Relaxed structures: Al0.375Ga0.625As/GaAs on GaAs0.8125Sb0.1875(001)

Each layer is strained to the substrate's lattice, and an alloy is one quasirandom cell.

Bulk Al0.375Ga0.625As, strained in its (001) plane (Al0.375Ga0.625As), relaxed in r2SCAN+rVV10:
{"group": "Pm", "cell": {"a": 8.113, "b": 8.113, "c": 11.166, "beta": 90.0}, "sites": [["Al", "1a", 0.0001, 0, 0.5626], ["Al", "1a", 0.4998, 0, 0.5623], ["Al", "1a", 0.9995, 0, 0.0624], ["Al", "1b", 0.0003, 0.5, 0.5629], ["Al", "2c", 0.25, 0.2502, 0.3127], ["As", "1a", 0.2499, 0, 0.4375], ["As", "1a", 0.25, 0, 0.9378], ["As", "1a", 0.75, 0, 0.9375], ["As", "1a", 0.75, 0, 0.4378], ["As", "1b", 0.25, 0.5, 0.4375], ["As", "1b", 0.2501, 0.5, 0.9377], ["As", "1b", 0.75, 0.5, 0.9375], ["As", "1b", 0.7501, 0.5, 0.4378], ["As", "2c", 0.0002, 0.25, 0.1874], ["As", "2c", 0.4998, 0.25, 0.1874], ["As", "2c", 0.5002, 0.2499, 0.6873], ["As", "2c", 0.9998, 0.25, 0.6873], ["Ga", "1a", 0.5004, 0, 0.0622], ["Ga", "1b", 0.5001, 0.5, 0.5627], ["Ga", "1b", 0.5004, 0.5, 0.0624], ["Ga", "1b", 0.9997, 0.5, 0.0624], ["Ga", "2c", 0.2502, 0.2501, 0.8126], ["Ga", "2c", 0.7498, 0.2502, 0.3122], ["Ga", "2c", 0.7498, 0.2501, 0.8126]]}

Bulk GaAs, strained in its (001) plane (GaAs), relaxed in r2SCAN+rVV10:
{"group": "I-4m2", "cell": {"a": 4.057, "c": 5.575}, "sites": [["As", "2d", 0, 0.5, 0.75], ["Ga", "2a", 0, 0, 0]]}

A superlattice of the two layers (9 Al, 48 As and 39 Ga atoms), relaxed in r2SCAN:
96
Lattice="8.1133 0 0 0 8.1133 0 0 0 33.4753" pbc="T T T"
Ga 0 4.06 0.7
Ga 4.057 4.06 0.702
Al 0 8.109 0.704
Ga 4.057 8.111 0.703
As 2.028 0.002 2.098
As 6.086 0.002 2.098
As 2.028 4.055 2.099
As 6.085 4.055 2.099
Al 2.03 2.028 3.496
Al 6.083 2.028 3.496
Ga 2.03 6.084 3.491
Ga 6.084 6.084 3.491
As 0 2.027 4.888
As 4.057 2.028 4.888
As 0 6.086 4.893
As 4.057 6.088 4.892
Al 0 0.001 6.285
Al 4.057 0.003 6.288
Al 0 4.055 6.279
Ga 4.057 4.058 6.284
As 2.027 4.057 7.674
As 6.086 4.058 7.674
As 2.028 8.112 7.674
As 6.086 8.112 7.674
Ga 2.029 2.03 9.073
Ga 6.084 2.03 9.073
Ga 2.029 6.083 9.073
Ga 6.084 6.083 9.073
As 0 2.027 10.471
As 4.057 2.029 10.47
As 0 6.085 10.468
As 4.057 6.085 10.467
Ga 0 4.059 11.86
Ga 4.057 4.06 11.862
Al 0 8.11 11.863
Ga 4.057 8.111 11.863
As 2.027 0.002 13.258
As 6.086 0.002 13.258
As 2.028 4.054 13.26
As 6.085 4.054 13.26
Ga 2.03 6.084 14.649
Ga 6.084 6.084 14.649
Al 2.03 2.027 14.657
Al 6.083 2.027 14.657
As 0 2.028 16.042
As 4.057 2.03 16.044
As 0 6.085 16.045
As 4.057 6.084 16.047
Ga 0 0 17.441
Ga 4.057 0 17.441
Ga 0 4.057 17.441
Ga 4.057 4.057 17.442
As 2.028 4.058 18.836
As 6.085 4.058 18.836
As 2.028 8.112 18.836
As 6.085 8.112 18.836
Ga 2.028 2.028 20.229
Ga 6.085 2.028 20.229
Ga 2.028 6.085 20.23
Ga 6.085 6.085 20.23
As 0 2.028 21.624
As 4.057 2.028 21.624
As 0 6.085 21.625
As 4.057 6.085 21.625
Ga 0 0 23.018
Ga 4.057 0 23.019
Ga 0 4.057 23.018
Ga 4.057 4.057 23.019
As 2.028 0 24.413
As 6.085 0 24.413
As 2.028 4.057 24.413
As 6.085 4.057 24.413
Ga 2.028 2.028 25.808
Ga 6.085 2.028 25.808
Ga 2.028 6.085 25.808
Ga 6.085 6.085 25.808
As 0 2.028 27.203
As 4.057 2.028 27.203
As 0 6.085 27.203
As 4.057 6.085 27.203
Ga 0 0 28.598
Ga 4.057 0 28.598
Ga 0 4.057 28.598
Ga 4.057 4.057 28.597
As 2.028 0 29.993
As 6.085 0 29.993
As 2.03 4.056 29.991
As 6.084 4.056 29.991
Ga 2.028 2.03 31.388
Ga 6.086 2.03 31.388
Ga 2.028 6.084 31.386
Ga 6.085 6.084 31.386
As 0 2.026 32.787
As 4.057 2.029 32.783
As 0 6.086 32.782
As 4.057 6.085 32.78
